Relaxed point defects in MgZnAl2Ga2Te2Se6 (P1)

Each is one defect in a periodic cell, named by the atoms that it adds and removes. Nearby atoms may have rearranged, and its site needn't be the most stable one. Unless it was free, the lattice is the bulk crystal's, which may come from another functional.

Ga in place of one Se atom (Al8Ga9Mg4Se23Te8Zn4, charge -3), relaxed in r2SCAN+rVV10:
56
Lattice="8.112 -8.0542 0.0035 8.285 8.0445 0.0019 0.0128 -7.8508 11.0825" pbc="T T T"
Al 7.916 -4.009 0.038
Al 12.255 0.016 0.036
Mg 16.339 -0.031 0.041
Se 6.048 -3.913 1.442
Se 2.107 0.06 1.424
Se 10.276 0.097 1.417
Te 10.178 3.917 1.443
Se 6.164 4.161 1.409
Te 10.134 -4.076 1.488
Te 6.016 -0.089 1.555
Te 14.199 0.003 1.688
Ga 2.031 -1.933 2.809
Ga 10.221 -1.853 2.847
Ga 5.481 2.202 2.922
Ga 6.089 -5.761 3.383
Se 3.458 -5.929 4.092
Se 4.086 -2.215 4.053
Se 12.241 -1.953 4.145
Se 7.889 2.077 4.101
Se 8.154 -9.867 4.19
Se 8.957 -5.99 4.231
Se 8.186 -1.883 4.182
Ga 11.655 -6.051 4.494
Mg 4.076 -7.869 5.533
Al 3.788 -4.099 5.483
Al 8.087 0.163 5.509
Zn 8.245 4.072 5.509
Al 8.297 -7.873 5.586
Zn 8.365 -3.994 5.578
Al 11.945 -3.892 5.554
Mg 4.144 -0.192 5.573
Se 6.249 -7.805 6.918
Te 6.038 -4.095 6.929
Te 14.186 -3.984 7.009
Se 1.951 -3.774 7.016
Se 6.216 0.13 7.029
Se 10.173 -3.624 7.226
Te 10.113 0.038 7.17
Te 10.127 -8.122 7.407
Ga 6.105 -9.819 8.308
Ga 6.152 -1.886 8.339
Ga 1.945 -5.747 8.424
Ga 10.232 -5.726 8.404
Se 8.139 -10.014 9.62
Se 4.026 -9.778 9.595
Se 8.123 -5.734 9.632
Se 8.193 -1.918 9.626
Se 8.003 -13.792 9.694
Se 12.23 -9.82 9.669
Se 4.043 -5.854 9.664
Se 12.296 -5.863 9.689
Al 4.033 -7.86 11.049
Mg 8.215 -7.872 11.02
Zn 4.132 -11.825 11.066
Zn 4.22 -3.778 11.075
Al 8.037 -3.815 11.054

Ga in place of one Se atom (Al8Ga9Mg4Se23Te8Zn4, charge +2, atomic moments summing to 0.5 μB), relaxed in r2SCAN+rVV10:
56
Lattice="8.112 -8.0542 0.0035 8.285 8.0445 0.0019 0.0128 -7.8508 11.0825" pbc="T T T"
Mg 8.208 0.038 0.016
Al 3.963 0.044 0.081
Se 6.033 -3.99 1.424
Te 14.264 -0.19 1.514
Se 2.052 0.088 1.535
Se 10.287 0.057 1.522
Te 10.037 -4.225 1.557
Te 10.185 3.84 1.576
Te 6.021 0.239 1.663
Ga 14.702 -3.081 2.28
Ga 10.172 -1.962 2.83
Ga 2.051 -1.949 2.821
Ga 6.047 -5.92 2.888
Ga 6.08 2.448 3.094
Se 12.317 -2.128 4.027
Se 8.118 -6.04 4.128
Se 3.944 -5.881 4.05
Se 4.103 -2.035 4.061
Se 8.121 -1.933 4.129
Se 8.049 -10.055 4.156
Se 12.053 -5.848 4.194
Se 8.226 2.05 4.221
Al 3.956 -3.951 5.488
Mg 12.387 0.041 5.457
Al 7.946 -7.959 5.572
Zn 8.194 -3.965 5.555
Al 12.096 -3.954 5.612
Al 8.096 0.04 5.55
Mg 4.145 0.052 5.55
Zn 0.01 -4.031 5.69
Se 6.083 -7.864 7.05
Se 2.071 -3.804 6.989
Se 10.173 -3.787 7.025
Se 6.218 0.175 7.034
Te 6.042 -4.11 7.056
Te 14.209 -4.055 7.141
Te 10.188 -0.05 7.095
Te 10.002 -8.079 7.165
Ga 1.991 -5.823 8.316
Ga 6.168 -1.858 8.311
Ga 6.02 -9.858 8.436
Ga 10.096 -5.771 8.415
Se 8.272 -1.877 9.516
Se 8.026 -13.783 9.574
Se 4.073 -5.912 9.618
Se 8.094 -9.952 9.683
Se 12.227 -9.818 9.658
Se 12.209 -5.918 9.662
Se 8.032 -5.662 9.719
Se 3.989 -9.797 9.78
Zn 11.706 -11.882 10.713
Al 7.954 -11.898 11.048
Mg 0.126 -7.832 10.96
Al 8.198 -3.659 11.048
Al 12.127 -7.87 11.081
Zn 12.324 -3.872 11.069

Ga in place of one Se atom (Al8Ga9Mg4Se23Te8Zn4, charge -2, atomic moments summing to 0.4 μB), loosely relaxed in r2SCAN+rVV10:
56
Lattice="8.112 -8.0542 0.0035 8.285 8.0445 0.0019 0.0128 -7.8508 11.0825" pbc="T T T"
Zn 4.073 -3.998 0.036
Al 8.013 -4.014 0.045
Al 4.04 -0.015 0.027
Al 12.175 0.016 0.027
Zn 12.336 -4.005 0.082
Se 2.071 0.042 1.415
Se 6.201 4.131 1.448
Se 6.089 -3.918 1.485
Se 10.264 0.098 1.469
Te 10.167 3.908 1.507
Te 10.144 -4.131 1.581
Te 6.055 -0.052 1.586
Te 14.24 -0.106 1.62
Ga 1.988 -1.914 2.84
Ga 6.041 -5.894 2.905
Ga 10.212 -1.862 2.892
Ga 5.713 2.202 3.19
Ga 11.52 -5.956 4.044
Se 3.919 -5.877 4.105
Se 4.076 -2.114 4.052
Se 12.252 -1.927 4.138
Se 8.194 2.049 4.122
Se 8.084 -9.917 4.204
Se 8.144 -5.971 4.177
Se 8.156 -1.86 4.208
Al 11.99 -3.996 5.404
Mg 4.158 0.069 5.391
Al 3.904 -3.959 5.522
Mg 4.105 -7.93 5.605
Al 8.106 -7.941 5.607
Zn 8.255 -3.916 5.642
Al 8.125 0.162 5.566
Zn 8.258 4.036 5.553
Te 14.172 -4.023 7
Se 2.008 -3.786 6.986
Se 6.189 0.171 7.004
Se 6.192 -7.865 7.071
Te 6.018 -4.049 7.063
Se 10.2 -3.687 7.122
Te 10.125 -8.055 7.24
Te 10.163 0.023 7.213
Ga 6.086 -9.916 8.386
Ga 1.996 -5.74 8.42
Ga 10.222 -5.726 8.39
Ga 6.108 -1.807 8.376
Se 8.168 -10.016 9.633
Se 8.141 -5.736 9.634
Se 8.191 -1.927 9.591
Se 8.022 -13.758 9.665
Se 4.021 -9.827 9.679
Se 12.184 -9.821 9.717
Se 4.043 -5.859 9.72
Se 12.295 -5.867 9.708
Mg 8.213 -7.866 11.032
Mg 8.315 0.176 11.014
Al 8.04 -3.816 11.06

Ga in place of one Te atom (Al8Ga9Mg4Se24Te7Zn4, charge +1), relaxed in r2SCAN+rVV10:
56
Lattice="8.112 -8.0542 0.0035 8.285 8.0445 0.0019 0.0128 -7.8508 11.0825" pbc="T T T"
Zn 12.237 -4.06 0.046
Al 3.989 -0.004 0.046
Al 7.956 -4.041 0.078
Zn 12.365 3.908 0.112
Se 6.165 4.202 1.445
Se 6.077 -4.2 1.547
Se 2.064 0.151 1.504
Se 10.196 0.151 1.459
Te 10.089 -4.105 1.594
Te 6.062 -0.065 1.601
Te 10.149 3.919 1.562
Ga 13.627 -0.31 2.026
Ga 1.937 -1.879 2.843
Ga 10.072 -1.822 2.82
Ga 6.169 2.212 2.857
Ga 6.141 -6.213 3.047
Se 4.036 -1.971 4.033
Se 12.267 -1.789 3.982
Se 7.972 -9.849 4.133
Se 3.948 -5.834 4.13
Se 12.181 -5.76 4.055
Se 8.1 -1.851 4.22
Se 8.223 2.082 4.162
Se 8.219 -5.989 4.266
Al 12.216 -3.833 5.448
Zn 8.092 -11.941 5.53
Al 3.936 -3.872 5.479
Mg 4.161 0.15 5.477
Zn 8.233 -3.908 5.62
Al 8.083 0.134 5.607
Al 8.055 -7.938 5.652
Mg 4.068 -7.842 5.657
Se 2.012 -3.736 6.932
Te 6.021 -4.055 7.043
Se 10.322 -3.751 6.952
Se 6.152 -7.85 7.125
Te 14.235 -4.028 7.056
Se 6.173 0.222 7.059
Te 10.131 -8.053 7.203
Te 10.122 0.035 7.25
Ga 6.007 -1.824 8.336
Ga 6.015 -9.876 8.441
Ga 10.304 -5.751 8.394
Ga 1.985 -5.673 8.379
Se 7.985 -13.725 9.612
Se 12.057 -9.967 9.618
Se 8.166 -5.673 9.569
Se 8.052 -1.939 9.638
Se 8.089 -10.026 9.672
Se 4.043 -5.887 9.699
Se 3.999 -9.893 9.804
Se 12.333 -5.996 9.766
Mg 0.479 -7.849 10.669
Mg 8.21 -7.819 10.942
Al 12.09 -8.072 11.078
Al 8.091 -3.827 11.077

Ga in place of one Te atom (Al8Ga9Mg4Se24Te7Zn4, charge +3), relaxed in r2SCAN+rVV10:
56
Lattice="8.112 -8.0542 0.0035 8.285 8.0445 0.0019 0.0128 -7.8508 11.0825" pbc="T T T"
Zn 4.013 -3.991 0.034
Al 3.986 0.02 0.007
Al 12.208 0.027 0.036
Se 10.234 0.094 1.443
Se 6.071 -3.849 1.52
Se 2.048 0.103 1.483
Se 6.212 4.218 1.46
Te 5.993 -0.08 1.627
Te 10.186 3.939 1.578
Te 14.224 -0.1 1.659
Ga 9.953 -5.32 2.194
Ga 6.129 2.207 2.801
Ga 6.006 -5.869 2.865
Ga 1.976 -1.909 2.948
Ga 10.177 -1.46 3.199
Se 12.073 -5.771 4.028
Se 12.283 -2.038 4.048
Se 3.956 -5.84 4.117
Se 4.09 -2.006 4.081
Se 8.162 2.103 4.13
Se 8.012 -9.891 4.178
Se 8.117 -5.913 4.175
Se 8.072 -1.847 4.187
Al 3.924 -3.901 5.527
Mg 4.16 0.116 5.497
Zn 8.089 -11.957 5.558
Al 8.083 -7.956 5.609
Mg 4.158 -7.937 5.56
Al 12.082 -3.895 5.567
Al 8.065 0.185 5.599
Zn 8.201 -3.866 5.661
Se 10.217 -3.754 7.039
Se 2.001 -3.742 6.968
Se 6.194 -7.829 7.083
Te 14.217 -4.053 7.065
Te 6.017 -4.02 7.092
Te 10.164 0.027 7.131
Se 6.187 0.274 7.068
Te 10.119 -8.029 7.192
Ga 1.985 -5.719 8.319
Ga 6.042 -9.864 8.382
Ga 10.201 -5.753 8.428
Ga 6.132 -1.767 8.37
Se 8.038 -13.848 9.649
Se 8.178 -10.049 9.624
Se 8.11 -5.728 9.645
Se 8.234 -1.937 9.575
Se 3.99 -9.808 9.703
Se 12.166 -9.802 9.693
Se 4.003 -5.858 9.702
Se 12.277 -5.853 9.719
Zn 4.621 -3.818 10.789
Al 7.677 -11.939 10.908
Mg 8.171 -7.877 11.012
Mg 8.276 0.118 11.041
Al 8.144 -3.807 11.057

Ga in place of one Te atom (Al8Ga9Mg4Se24Te7Zn4, charge -1), relaxed in r2SCAN+rVV10:
56
Lattice="8.112 -8.0542 0.0035 8.285 8.0445 0.0019 0.0128 -7.8508 11.0825" pbc="T T T"
Mg 8.268 -0.074 0.009
Al 3.966 0.021 0.001
Zn 12.319 4.008 0.032
Al 8.007 -4.137 0.104
Al 12.128 -0.016 0.06
Zn 12.212 -4.117 0.174
Ga 10.143 -3.892 1.294
Se 6.224 4.157 1.434
Se 6.017 -3.915 1.456
Se 2.063 0.148 1.479
Te 10.175 3.907 1.545
Te 6.011 -0.076 1.616
Te 14.211 -0.084 1.632
Se 10.274 -0.002 1.556
Ga 1.963 -1.878 2.833
Ga 6.133 2.21 2.844
Ga 6.014 -5.855 2.876
Ga 10.205 -2.142 2.933
Se 12.111 -5.746 4.028
Se 8.121 -5.912 4.127
Se 3.942 -5.831 4.141
Se 4.035 -2.01 4.083
Se 8.038 -9.894 4.173
Se 12.311 -1.961 4.199
Se 8.108 -1.825 4.233
Se 8.179 2.092 4.172
Mg 4.169 0.162 5.446
Al 3.91 -3.899 5.548
Al 12.155 -3.881 5.55
Zn 8.084 -11.957 5.584
Mg 4.106 -7.915 5.609
Al 8.043 -7.896 5.55
Zn 8.16 -3.869 5.59
Al 8.086 0.13 5.6
Se 1.999 -3.811 7.006
Se 10.221 -3.826 6.993
Se 6.172 0.227 7.045
Te 10.102 -8.057 7.135
Se 6.189 -7.822 7.079
Te 14.234 -4.052 7.121
Te 6.007 -4.017 7.104
Te 10.146 0.017 7.181
Ga 6.073 -9.852 8.427
Ga 10.201 -5.792 8.403
Ga 6.081 -1.774 8.413
Ga 1.977 -5.777 8.455
Se 7.969 -13.837 9.624
Se 8.201 -1.951 9.604
Se 8.114 -10.055 9.685
Se 3.994 -9.826 9.713
Se 4.096 -5.905 9.655
Se 12.251 -5.895 9.716
Se 8.128 -5.789 9.658
Se 12.2 -9.848 9.762
Mg 8.309 0.164 11.04
Al 8.106 -3.849 11.053

Ga in place of one Te atom (Al8Ga9Mg4Se24Te7Zn4, charge -3), loosely relaxed in r2SCAN+rVV10:
56
Lattice="8.112 -8.0542 0.0035 8.285 8.0445 0.0019 0.0128 -7.8508 11.0825" pbc="T T T"
Al 12.126 0.043 0.032
Al 8.034 4.056 0.03
Zn 4.074 -4.002 0.084
Al 8.396 -3.997 0.202
Zn 11.634 -3.96 0.319
Se 6.121 -3.893 1.377
Se 6.1 4.138 1.387
Se 2.089 0.063 1.51
Se 10.303 0.066 1.523
Te 6.046 -0.059 1.585
Te 14.239 -0.043 1.592
Te 10.161 3.889 1.551
Ga 9.997 -4.771 1.935
Ga 10.091 -2.389 2.373
Ga 6.063 -5.793 2.812
Ga 6.16 2.235 2.824
Ga 1.974 -1.933 2.872
Se 12.247 -2.02 4.042
Se 3.997 -5.82 4.109
Se 4.065 -2.026 4.096
Se 8.04 -9.898 4.195
Se 8.089 -5.934 4.198
Se 12.239 -5.855 4.158
Se 8.089 -1.801 4.159
Se 8.196 2.1 4.177
Al 3.951 -3.922 5.55
Zn 8.163 -3.779 5.533
Al 12.172 -3.84 5.478
Mg 12.385 0.032 5.455
Mg 4.222 0.086 5.55
Zn 8.088 -11.963 5.6
Al 7.988 -7.904 5.595
Al 8.073 0.091 5.557
Se 10.235 -3.803 6.941
Se 2.033 -3.827 6.986
Se 6.097 -7.821 7.061
Te 6.041 -3.993 7.119
Te 14.224 -4.007 7.115
Te 10.171 0.015 7.106
Se 6.223 0.244 7.105
Te 10.081 -8.021 7.151
Ga 1.993 -5.813 8.435
Ga 10.211 -5.731 8.394
Ga 6.056 -9.825 8.457
Ga 6.085 -1.76 8.469
Se 8.033 -13.719 9.621
Se 8.111 -9.973 9.663
Se 3.969 -9.812 9.73
Se 4.044 -5.849 9.71
Se 12.263 -5.834 9.697
Se 8.142 -5.71 9.655
Se 8.21 -1.902 9.656
Se 12.179 -9.801 9.778
Mg 0.06 -7.764 11.021
Mg 8.326 -7.862 11.057
Al 3.991 -7.804 11.079

Ga in place of one Te atom (Al8Ga9Mg4Se24Te7Zn4, charge +2, atomic moments summing to 0.5 μB), relaxed in r2SCAN+rVV10:
56
Lattice="8.112 -8.0542 0.0035 8.285 8.0445 0.0019 0.0128 -7.8508 11.0825" pbc="T T T"
Al 12.091 -0.139 0.006
Al 7.975 -4.052 0.082
Zn 12.192 -4.054 0.071
Al 4.018 0.049 0.052
Zn 12.324 3.956 0.098
Se 2.014 0.17 1.397
Se 6.054 -4.188 1.521
Se 10.307 0.164 1.548
Te 10.114 3.913 1.543
Se 6.143 4.247 1.452
Te 10.079 -4.117 1.637
Te 6.078 -0.019 1.622
Ga 13.876 -0.749 2.234
Ga 1.887 -1.844 2.739
Ga 10.096 -1.846 2.866
Ga 6.162 2.245 2.895
Ga 6.075 -6.122 3.023
Se 3.973 -1.979 3.96
Se 7.891 -9.794 4.062
Se 3.897 -5.9 4.102
Se 12.172 -5.771 4.075
Se 12.244 -1.845 4.106
Se 8.177 -5.994 4.217
Se 8.112 -1.835 4.242
Se 8.226 2.113 4.177
Al 3.912 -3.879 5.408
Mg 4.152 0.111 5.447
Al 12.197 -3.894 5.528
Zn 16.335 -3.863 5.527
Al 8.024 -7.914 5.64
Zn 8.212 -3.91 5.621
Al 8.067 0.159 5.623
Mg 4.082 -7.849 5.72
Se 2.013 -3.672 6.885
Te 5.974 -4.056 7.003
Se 10.283 -3.786 6.99
Te 14.246 -4.016 7.102
Se 6.148 0.231 7.053
Te 10.116 -8.085 7.174
Se 6.166 -7.829 7.157
Te 10.109 0.092 7.291
Ga 6.012 -1.827 8.302
Ga 10.247 -5.796 8.4
Ga 1.982 -5.573 8.374
Ga 6.053 -9.854 8.475
Se 8.002 -13.717 9.611
Se 8.127 -5.747 9.599
Se 8.06 -2.032 9.554
Se 8.125 -10.017 9.709
Se 12.11 -9.906 9.692
Se 4.058 -5.833 9.683
Se 4.017 -9.841 9.809
Se 12.33 -5.964 9.769
Mg 0.744 -7.927 10.312
Mg 8.286 -7.843 11.031
Al 8.063 -3.855 11.051

Ga in place of one Te atom (Al8Ga9Mg4Se24Te7Zn4, charge -2, atomic moments summing to 0.4 μB), loosely relaxed in r2SCAN+rVV10:
56
Lattice="8.112 -8.0542 0.0035 8.285 8.0445 0.0019 0.0128 -7.8508 11.0825" pbc="T T T"
Mg 8.316 -0.093 0.028
Al 3.971 0.033 0.012
Zn 12.31 4.017 0.019
Al 8.077 -4.132 0.106
Al 12.113 -0.02 0.079
Zn 12.099 -4.149 0.24
Se 6.027 -3.899 1.4
Se 6.188 4.148 1.433
Ga 10.072 -4.194 1.452
Se 2.082 0.158 1.512
Te 10.174 3.915 1.544
Te 6.035 -0.074 1.609
Te 14.236 -0.075 1.614
Se 10.294 0.071 1.597
Ga 6.046 -5.824 2.828
Ga 10.156 -2.202 2.786
Ga 1.984 -1.877 2.835
Ga 6.141 2.209 2.854
Se 8.136 -5.885 4.111
Se 3.978 -5.813 4.111
Se 12.151 -5.796 4.084
Se 4.059 -2.015 4.093
Se 12.274 -1.997 4.135
Se 8.051 -9.88 4.168
Se 8.096 -1.802 4.214
Se 8.176 2.108 4.195
Mg 4.098 -7.943 5.518
Al 8.023 -7.867 5.536
Al 3.936 -3.908 5.55
Al 12.154 -3.877 5.532
Mg 4.19 0.131 5.495
Zn 8.085 -11.926 5.598
Zn 8.162 -3.832 5.568
Al 8.079 0.127 5.602
Se 6.148 -7.784 7.025
Se 2.02 -3.817 7.001
Se 10.221 -3.828 6.988
Te 10.081 -8.047 7.134
Te 6.027 -4.011 7.113
Te 14.225 -4.008 7.12
Te 10.168 0.021 7.149
Se 6.186 0.247 7.074
Ga 6.065 -9.796 8.428
Ga 1.991 -5.786 8.45
Ga 10.194 -5.787 8.41
Ga 6.049 -1.765 8.445
Se 7.976 -13.83 9.586
Se 4.105 -5.908 9.649
Se 8.186 -1.948 9.628
Se 8.101 -10.049 9.686
Se 3.969 -9.808 9.719
Se 12.246 -5.901 9.716
Se 8.13 -5.79 9.683
Se 12.171 -9.872 9.814
Mg 0.059 -7.848 11.035
Al 8.088 -3.842 11.077

Ga in place of one Mg atom (Al8Ga9Mg3Se24Te8Zn4, charge -1), relaxed in r2SCAN+rVV10:
56
Lattice="8.112 -8.0542 0.0035 8.285 8.0445 0.0019 0.0128 -7.8508 11.0825" pbc="T T T"
Al 12.295 -0.027 0.043
Zn 4.007 -4.029 0.081
Zn 12.183 -4.017 0.064
Mg 8.296 0.007 0.061
Al 3.759 0.029 0.179
Te 14.563 -0.082 1.338
Se 6.115 4.153 1.445
Se 6.047 -3.901 1.477
Se 10.389 0.101 1.532
Te 10.072 3.963 1.511
Te 10.025 -4.144 1.577
Te 6.014 -0.062 1.601
Se 2.215 0.259 2.026
Ga 6.085 -5.974 2.767
Ga 1.936 -1.907 2.933
Ga 10.191 -1.9 2.878
Ga 6.122 2.19 2.866
Se 3.962 -5.951 3.987
Se 12.185 -5.77 4.148
Se 4.062 -2.155 4.073
Se 12.287 -2.008 4.08
Se 7.976 -9.943 4.227
Se 8.072 -5.989 4.196
Se 8.136 -1.862 4.19
Se 8.167 2.084 4.199
Mg 4.117 0.045 5.378
Al 3.938 -4.064 5.458
Mg 12.323 0.08 5.545
Zn 8.054 -11.972 5.637
Al 7.97 -7.952 5.605
Zn 8.169 -3.925 5.591
Al 12.153 -3.871 5.575
Al 8.054 0.111 5.602
Se 2.048 -3.809 6.928
Se 10.207 -3.792 7.002
Se 6.107 0.143 7.003
Te 10.079 -8.046 7.12
Se 6.076 -7.844 7.085
Te 5.986 -4.128 7.057
Te 14.2 -4.019 7.178
Te 10.109 0.024 7.193
Ga 5.973 -1.885 8.345
Ga 10.19 -5.78 8.403
Ga 1.927 -5.71 8.416
Ga 5.991 -9.813 8.497
Se 8.036 -2.047 9.508
Se 7.938 -13.672 9.591
Se 8.11 -5.805 9.648
Se 8.11 -9.913 9.658
Se 12.08 -9.837 9.718
Se 12.234 -5.878 9.731
Se 3.932 -9.797 9.81
Se 3.956 -5.888 9.782
Ga 0.796 -7.873 10.691
Al 7.987 -3.844 11.013
Al 7.952 -11.827 11.071

Ga in place of one Al atom (Al7Ga9Mg4Se24Te8Zn4, charge -2), relaxed in r2SCAN+rVV10:
56
Lattice="8.112 -8.0542 0.0035 8.285 8.0445 0.0019 0.0128 -7.8508 11.0825" pbc="T T T"
Zn 4.072 -4.102 0.109
Al 3.987 0.038 0.101
Al 12.201 0.035 0.116
Zn 4.146 3.955 0.091
Se 6.115 -3.911 1.492
Se 2.046 0.106 1.521
Se 10.24 0.097 1.512
Se 6.195 4.133 1.472
Te 10.053 -4.161 1.556
Te 10.149 3.892 1.564
Te 6.074 -0.069 1.657
Te 14.277 -0.086 1.687
Ga 10.107 -1.912 2.846
Ga 6.053 -5.862 2.935
Ga 1.921 -1.906 2.86
Ga 6.142 2.191 2.925
Se 4.068 -1.995 3.98
Se 12.245 -2.012 3.985
Se 7.938 -9.936 4.106
Se 3.939 -5.808 4.142
Se 8.013 -1.876 4.096
Se 12.142 -5.812 4.151
Se 8.101 -5.979 4.266
Se 8.188 2.076 4.264
Mg 12.195 -7.981 5.518
Al 12.037 -3.83 5.526
Mg 12.296 0.068 5.506
Zn 8.07 -11.907 5.624
Al 8.007 -8.02 5.599
Ga 3.872 -3.813 5.554
Zn 8.153 -3.85 5.606
Al 8.088 0.035 5.594
Se 6.075 -7.885 7.038
Se 1.954 -3.539 6.997
Se 10.156 -3.496 6.952
Se 6.161 0.159 7.036
Te 10.028 -8.341 7.149
Te 5.97 -4.048 7.114
Te 14.142 -4.03 7.092
Te 10.123 -0.257 7.148
Ga 10.418 -5.784 8.111
Ga 2.149 -5.79 8.155
Ga 5.972 -9.864 8.438
Ga 6.074 -1.815 8.442
Se 8.087 -13.785 9.569
Se 8.216 -5.722 9.552
Se 8.048 -9.981 9.675
Se 8.146 -1.926 9.683
Se 3.98 -9.834 9.83
Se 12.19 -9.83 9.828
Se 4.145 -5.911 9.79
Se 12.38 -5.918 9.815
Al 7.987 -11.947 11.038
Mg 0.039 -7.783 11.015
Mg 8.241 -7.78 10.99
Al 8.088 -3.9 11.036

Al in place of one Se atom (Al9Ga8Mg4Se23Te8Zn4, charge +1), relaxed in r2SCAN+rVV10:
56
Lattice="8.112 -8.0542 0.0035 8.285 8.0445 0.0019 0.0128 -7.8508 11.0825" pbc="T T T"
Al 3.984 0.039 0.087
Mg 8.127 0.079 0.064
Al 8.045 4.294 0.094
Se 6.073 -3.994 1.428
Te 14.247 -0.199 1.505
Se 10.269 0.046 1.507
Se 2.037 0.059 1.502
Te 10.228 3.839 1.51
Te 10.082 -4.239 1.563
Te 5.965 0.314 1.715
Al 14.748 -3.062 2.25
Ga 2.088 -1.991 2.776
Ga 10.172 -1.963 2.829
Ga 6.05 -5.934 2.875
Ga 5.998 2.66 3.083
Se 3.954 -5.88 4.049
Se 8.054 -10.093 4.098
Se 8.121 -6.065 4.117
Se 12.29 -2.122 4.054
Se 4.106 -2.022 4.081
Se 8.123 -1.947 4.125
Se 12.005 -5.874 4.249
Se 8.188 2.013 4.19
Al 7.961 -7.995 5.549
Zn 8.194 -3.981 5.548
Al 3.96 -3.947 5.484
Al 8.104 0.045 5.535
Mg 12.385 0.05 5.461
Al 12.067 -3.973 5.625
Mg 4.138 0.056 5.588
Zn 8.304 3.953 5.64
Se 6.103 -7.887 7.029
Se 2.059 -3.798 6.969
Se 10.151 -3.784 7.043
Se 6.235 0.151 7.036
Te 6.042 -4.115 7.056
Te 14.22 -4.055 7.118
Te 10.195 -0.045 7.091
Te 9.982 -8.078 7.191
Ga 1.994 -5.815 8.301
Ga 6.229 -1.868 8.333
Ga 6.048 -9.872 8.434
Ga 10.042 -5.758 8.458
Se 8.341 -1.9 9.475
Se 8.041 -13.773 9.583
Se 4.069 -5.924 9.604
Se 12.201 -5.934 9.65
Se 8.102 -9.93 9.72
Se 12.256 -9.833 9.652
Se 4.024 -9.804 9.775
Se 8.022 -5.613 9.79
Zn 11.755 -11.895 10.718
Mg 8.397 0.177 10.921
Al 7.994 -11.894 11.062
Al 12.11 -7.877 11.068
Zn 12.363 -3.878 11.071

Al in place of one Se atom (Al9Ga8Mg4Se23Te8Zn4, charge +3), loosely relaxed in r2SCAN+rVV10:
56
Lattice="8.112 -8.0542 0.0035 8.285 8.0445 0.0019 0.0128 -7.8508 11.0825" pbc="T T T"
Al 7.957 -4.057 0.002
Zn 12.329 3.938 0.027
Mg 8.191 0.026 0.056
Al 3.987 0.057 0.116
Se 6.04 -4.045 1.46
Te 14.251 -0.254 1.544
Se 10.291 0.075 1.546
Te 10.087 3.805 1.518
Te 10.06 -4.236 1.6
Se 2.046 0.11 1.559
Te 6.028 0.422 1.682
Ga 1.979 -1.957 2.75
Ga 10.108 -1.947 2.807
Al 14.283 -2.627 2.924
Ga 6.033 -5.946 2.953
Ga 6.125 2.776 2.956
Se 3.894 -5.911 4.04
Se 4.042 -2.107 3.956
Se 12.128 -5.73 4.146
Se 8.105 -1.923 4.144
Se 8.027 -10.024 4.245
Se 8.116 -6.039 4.161
Se 12.228 -2.017 4.21
Se 8.198 2.112 4.193
Mg 4.204 0.072 5.313
Al 3.898 -3.966 5.457
Al 8.072 0.096 5.519
Mg 4.1 -7.863 5.637
Al 7.976 -7.932 5.634
Zn 8.197 -3.951 5.576
Al 12.11 -3.973 5.695
Zn 8.296 3.969 5.743
Te 10.133 -8.2 7.037
Te 5.995 -4.111 7.011
Se 2.061 -3.824 7.019
Se 6.156 0.185 6.966
Se 6.137 -7.855 7.137
Se 10.179 -3.855 7.08
Te 10.121 -0.08 7.134
Te 14.222 -4.054 7.196
Ga 6.024 -1.855 8.219
Ga 10.258 -5.952 8.295
Ga 1.962 -5.85 8.342
Ga 6.041 -9.864 8.5
Se 8.121 -5.836 9.484
Se 8.073 -1.854 9.549
Se 8.008 -13.799 9.62
Se 12.138 -9.846 9.636
Se 4.051 -5.93 9.623
Se 8.122 -9.958 9.723
Se 12.278 -5.969 9.691
Se 4.01 -9.808 9.846
Al 8.631 -3.84 10.538
Zn 11.706 -11.911 10.729
Mg 0.147 -7.844 10.995
Al 12.099 -7.931 11.075

Al in place of one Se atom (Al9Ga8Mg4Se23Te8Zn4, charge +5), relaxed in r2SCAN+rVV10:
56
Lattice="8.112 -8.0542 0.0035 8.285 8.0445 0.0019 0.0128 -7.8508 11.0825" pbc="T T T"
Al 3.957 0.001 0.018
Zn 12.341 3.967 0.013
Te 14.289 0.101 1.378
Se 6.038 -3.902 1.453
Te 6.091 -0.151 1.528
Se 10.272 0.147 1.526
Te 10.113 3.796 1.532
Te 10.035 -4.231 1.577
Se 2.103 0.155 1.55
Ga 2.054 -1.942 2.664
Ga 9.993 -1.912 2.676
Ga 6.041 -5.731 2.996
Ga 6.169 1.685 3.239
Al 14.285 -1.606 3.266
Se 3.893 -5.882 4.037
Se 12.14 -5.83 4.031
Se 4.023 -2.083 3.999
Se 8.141 -6.02 4.14
Se 12.172 -2.021 4.186
Se 8.121 -1.93 4.166
Se 8.309 1.981 4.18
Se 8.087 -10.011 4.282
Mg 4.12 0.023 5.445
Al 3.9 -3.958 5.477
Al 12.21 -4.05 5.636
Zn 8.207 -3.966 5.57
Al 8.126 0.001 5.623
Al 7.986 -7.855 5.683
Mg 4.026 -7.811 5.672
Zn 8.259 3.869 5.755
Te 6.007 -4.119 7.014
Se 2.031 -3.839 6.988
Se 10.245 -3.848 6.964
Se 6.163 0.188 6.985
Te 10.089 -8.191 7.131
Se 6.098 -7.869 7.109
Te 14.236 -4.133 7.199
Te 10.14 -0.126 7.241
Ga 6.026 -1.863 8.228
Ga 10.271 -5.882 8.279
Ga 1.968 -5.836 8.359
Ga 6.033 -9.893 8.45
Se 8.117 -5.788 9.446
Se 7.998 -13.798 9.606
Se 8.137 -10.012 9.622
Se 12.142 -9.834 9.638
Se 4.082 -5.919 9.62
Se 8.057 -1.863 9.579
Se 3.968 -9.852 9.742
Se 12.284 -5.927 9.668
Al 8.63 -3.834 10.57
Zn 11.686 -11.9 10.712
Mg 0.282 -7.84 10.921
Al 12.032 -7.89 11.011
Mg 8.31 -7.844 10.965
Al 7.947 -11.9 11.059
